Relaxed surfaces of Ca2AgSi3 (Fmmm)

Miller indices refer to the conventional cell with roughly a = 8.3 Å, b = 8.6 Å, c = 14.4 Å. A slab's termination, or an adsorbate's site, needn't be the most stable one. Unless it was free, the lattice is the bulk crystal's, which may come from another functional.

A (111) slab (4 Ag, 8 Ca and 12 Si atoms), relaxed in r2SCAN:
24
Lattice="5.9947 0 0 -2.8693 7.7753 0 0 0 24.2329" pbc="T T F"
Si 1.382 4.894 7.487
Ag 2.979 1.073 7.747
Ca -1.485 5.949 8.043
Ca -0.085 2.281 8.077
Si 1.592 7.029 8.288
Si 2.858 3.394 8.415
Si 2.878 7.617 10.191
Si 4.259 3.821 10.266
Ca 1.337 4.92 10.711
Ca 2.733 1.002 10.761
Ag -0.262 2.098 11.207
Si -1.728 5.984 11.157
Ag -0.251 6.532 13.026
Si 1.216 2.646 13.076
Ca 4.146 3.71 13.522
Ca 2.75 7.629 13.472
Si 2.604 1.013 14.042
Si 1.224 4.809 13.967
Si 2.624 5.236 15.818
Si 3.89 1.601 15.945
Ca 0.973 2.681 16.19
Ca -0.427 6.349 16.156
Ag 2.503 7.557 16.486
Si 4.101 3.736 16.746

A (111) slab (4 Ag, 8 Ca and 12 Si atoms), relaxed in r2SCAN:
24
Lattice="5.9947 0 0 -2.8693 7.7753 0 0 0 24.2835" pbc="T T F"
Si -1.797 6.03 7.69
Si -0.332 2.012 7.758
Ca 2.866 3.27 7.959
Ca 1.41 7.128 7.951
Si 1.253 0.446 8.362
Ag -0.123 4.365 8.493
Ag 2.926 1.073 10.188
Si 1.535 4.984 10.282
Ca -0.109 2.171 10.847
Ca -1.538 6.052 10.812
Si 2.817 3.311 11.273
Si 1.426 7.076 11.272
Si 4.313 3.861 13.011
Si 2.921 7.626 13.011
Ca 2.723 0.99 13.437
Ca 1.282 4.885 13.472
Si -1.791 5.953 14.002
Ag -0.313 2.089 14.096
Ag -0.133 6.572 15.79
Si 1.36 2.716 15.921
Ca 4.328 3.809 16.332
Ca 2.873 7.667 16.324
Si 2.946 1.149 16.525
Si 1.541 4.907 16.593

A (010) slab (6 Ag, 12 Ca and 18 Si atoms), relaxed in r2SCAN:
36
Lattice="8.2878 0 0 -4.137 7.1814 0 0 0 28.0055" pbc="T T F"
Ca 4.144 0 7.93
Ca 2.075 3.591 7.873
Ag 6.238 1.208 9.688
Si 2.039 1.262 9.668
Si 4.098 2.446 9.697
Si 0.053 4.735 9.697
Si 2.112 5.92 9.668
Ag -2.088 5.974 9.688
Si 0.049 2.424 9.755
Si 4.102 4.757 9.755
Ca 0 0 11.849
Ca 4.144 0 11.842
Ca -2.069 3.591 11.837
Ca 2.075 3.591 11.846
Si 2.024 1.172 14.003
Si 6.279 1.166 14.003
Si 0.01 2.333 14.003
Ag 4.148 2.392 14.003
Ag 0.003 4.79 14.003
Si 4.141 4.848 14.003
Si -2.128 6.015 14.003
Si 2.127 6.01 14.003
Ca 0 0 16.156
Ca 4.144 0 16.164
Ca -2.069 3.591 16.169
Ca 2.075 3.591 16.159
Ag 6.238 1.208 18.317
Si 2.039 1.262 18.338
Si 0.049 2.424 18.25
Si 4.098 2.446 18.309
Si 0.053 4.735 18.309
Si 4.102 4.757 18.25
Si 2.112 5.92 18.338
Ag -2.088 5.974 18.317
Ca 4.144 0 20.075
Ca 2.075 3.591 20.132

A (110) slab (8 Ag, 16 Ca and 24 Si atoms), relaxed in r2SCAN:
48
Lattice="5.9947 0 0 0 14.3509 0 0 0 26.9662" pbc="T T F"
Ca 1.244 0 7.598
Si 4.112 1.139 7.561
Si 4.112 13.212 7.561
Si 5.684 2.253 8.871
Si 5.684 12.098 8.871
Ca 2.735 3.379 8.998
Ca 2.735 10.972 8.998
Ag 5.844 4.646 9.151
Ag 5.844 9.705 9.151
Si 1.425 6.029 10.352
Si 1.425 8.321 10.352
Ca 4.139 0 10.521
Si 1.042 1.171 10.508
Si 1.042 13.18 10.508
Ca 4.342 7.175 10.571
Ag 2.577 2.377 12.001
Ca 5.584 3.566 11.999
Si 2.62 4.84 11.978
Si 2.62 9.51 11.978
Ca 5.584 10.785 11.999
Ag 2.577 11.974 12.001
Si 4.061 6.008 13.411
Ca 1.124 7.175 13.405
Si 4.061 8.343 13.411
Ca 0.977 0 13.561
Si 4.035 1.167 13.555
Si 4.035 13.184 13.555
Si 5.476 2.335 14.988
Ca 2.511 3.609 14.967
Ag 5.519 4.798 14.966
Ag 5.519 9.553 14.966
Ca 2.511 10.741 14.967
Si 5.476 12.016 14.988
Ca 3.754 0 16.395
Ca 3.957 7.175 16.446
Si 1.059 6.005 16.458
Si 1.059 8.346 16.458
Si 0.676 1.146 16.614
Si 0.676 13.205 16.614
Ag 2.251 2.529 17.815
Ag 2.251 11.821 17.815
Ca 5.361 3.797 17.968
Ca 5.361 10.554 17.968
Si 2.412 4.923 18.095
Si 2.412 9.428 18.095
Si 3.984 6.036 19.405
Ca 0.857 7.175 19.368
Si 3.984 8.315 19.405
